Relaxed point defects in Sc4Ta2C5 (P-3m1)

Each is one defect in a periodic cell, named by the atoms that it adds and removes. Nearby atoms may have rearranged, and its site needn't be the most stable one. Unless it was free, the lattice is the bulk crystal's, which may come from another functional.

O in place of one C atom (C69OSc56Ta28), relaxed in r2SCAN:
154
Lattice="-8.0681 -2.7949 0 6.4545 -5.5898 0 0 0 32.1153" pbc="T T T"
C -3.217 -5.616 -0.003
C -0.018 -5.609 0.004
C 3.258 -5.596 0.004
O -8.067 -2.794 0
C 1.609 -2.766 0.005
Sc -1.613 -6.523 1.321
Sc 1.621 -6.519 1.339
Sc -6.454 -3.723 1.321
Sc -3.225 -3.725 1.326
Sc 0.001 -3.729 1.339
Sc 3.227 -3.722 1.339
Sc -1.608 -0.929 1.32
C -0.007 -7.456 2.765
C -4.837 -4.658 2.781
C -1.611 -4.655 2.78
C 1.616 -4.657 2.78
C 4.852 -4.662 2.765
C -3.227 -1.863 2.781
C 0.003 -1.852 2.765
Ta -3.225 -5.584 3.977
Ta -0.003 -5.585 3.982
Ta 3.228 -5.595 3.982
Ta -8.066 -2.794 3.976
Ta -4.835 -2.796 3.977
Ta -1.615 -2.796 3.977
Ta 1.622 -2.791 3.982
C -1.609 -6.519 5.23
C 1.616 -6.521 5.228
C -6.452 -3.727 5.23
C -3.225 -3.725 5.229
C 0.001 -3.725 5.228
C 3.23 -3.725 5.228
C -1.613 -0.929 5.23
Sc 0.003 -7.452 6.597
Sc -4.839 -4.656 6.599
Sc -1.612 -4.657 6.599
Sc 1.616 -4.657 6.599
Sc 4.843 -4.656 6.597
Sc -3.224 -1.862 6.599
Sc 0.001 -1.862 6.597
C -3.225 -5.589 8.045
C 0.002 -5.588 8.046
C 3.229 -5.589 8.046
C -8.066 -2.794 8.046
C -4.839 -2.794 8.045
C -1.612 -2.794 8.045
C 1.616 -2.794 8.046
Ta -1.612 -6.521 9.204
Ta 1.616 -6.52 9.204
Ta -6.453 -3.724 9.204
Ta -3.225 -3.726 9.205
Ta 0.002 -3.726 9.204
Ta 3.228 -3.725 9.204
Ta -1.611 -0.931 9.204
C 0.002 -7.452 10.541
C -4.839 -4.657 10.542
C -1.612 -4.657 10.542
C 1.615 -4.657 10.542
C 4.843 -4.657 10.541
C -3.225 -1.862 10.542
C 0.001 -1.862 10.541
Sc -3.226 -5.589 11.781
Sc 0.002 -5.589 11.781
Sc 3.229 -5.589 11.781
Sc -8.067 -2.794 11.781
Sc -4.839 -2.794 11.781
Sc -1.612 -2.794 11.781
Sc 1.615 -2.794 11.781
Sc -0.002 -7.454 14.808
Sc -4.843 -4.659 14.808
Sc -1.616 -4.659 14.808
Sc 1.611 -4.659 14.808
Sc 4.839 -4.659 14.808
Sc -3.23 -1.864 14.808
Sc -0.002 -1.865 14.808
C -3.229 -5.591 16.059
C -0.002 -5.591 16.059
C 3.225 -5.591 16.059
C -4.843 -2.796 16.059
C -1.616 -2.796 16.059
C 1.612 -2.796 16.059
C -0.002 -0.001 16.059
Sc -1.616 -6.523 17.311
Sc 1.611 -6.523 17.311
Sc -6.457 -3.728 17.311
Sc -3.229 -3.728 17.311
Sc -0.002 -3.728 17.311
Sc 3.225 -3.728 17.311
Sc -1.616 -0.933 17.311
Sc -3.225 -5.589 20.335
Sc 0.002 -5.589 20.335
Sc 3.229 -5.589 20.335
Sc -8.066 -2.794 20.335
Sc -4.839 -2.794 20.335
Sc -1.611 -2.794 20.335
Sc 1.616 -2.794 20.335
C -1.611 -6.521 21.575
C 1.616 -6.52 21.575
C -6.453 -3.725 21.575
C -3.225 -3.725 21.574
C 0.002 -3.725 21.575
C 3.23 -3.725 21.575
C -1.611 -0.93 21.575
Ta 0.001 -7.452 22.912
Ta -4.838 -4.657 22.912
Ta -1.611 -4.656 22.912
Ta 1.616 -4.657 22.911
Ta 4.843 -4.658 22.912
Ta -3.226 -1.862 22.912
Ta 0.003 -1.861 22.912
C -3.225 -5.588 24.07
C 0.002 -5.588 24.071
C 3.23 -5.588 24.071
C -8.066 -2.794 24.071
C -4.838 -2.794 24.07
C -1.612 -2.794 24.07
C 1.616 -2.794 24.071
Sc -1.61 -6.52 25.519
Sc 1.615 -6.52 25.517
Sc -6.452 -3.726 25.519
Sc -3.225 -3.725 25.517
Sc 0.003 -3.724 25.517
Sc 3.23 -3.726 25.517
Sc -1.612 -0.93 25.519
C 0.004 -7.453 26.886
C -4.839 -4.657 26.888
C -1.61 -4.657 26.888
C 1.616 -4.657 26.887
C 4.844 -4.655 26.886
C -3.225 -1.861 26.888
C 0.001 -1.863 26.886
Ta -3.231 -5.591 28.134
Ta 0.006 -5.586 28.139
Ta 3.226 -5.586 28.139
Ta -8.066 -2.794 28.14
Ta -4.838 -2.787 28.134
Ta -1.606 -2.798 28.134
Ta 1.616 -2.798 28.139
C 1.618 -6.519 29.336
C -3.225 -3.725 29.336
C 0.002 -3.727 29.336
C 3.228 -3.724 29.336
C -1.612 -6.53 29.352
C -6.46 -3.719 29.352
C -1.602 -0.926 29.352
Sc -0.001 -7.452 30.795
Sc -4.835 -4.661 30.777
Sc -1.609 -4.652 30.777
Sc 1.616 -4.657 30.79
Sc 4.845 -4.659 30.795
Sc -3.229 -1.862 30.777
Sc 0.003 -1.858 30.795
C -4.866 -2.786 32.112
C -1.591 -2.773 32.112
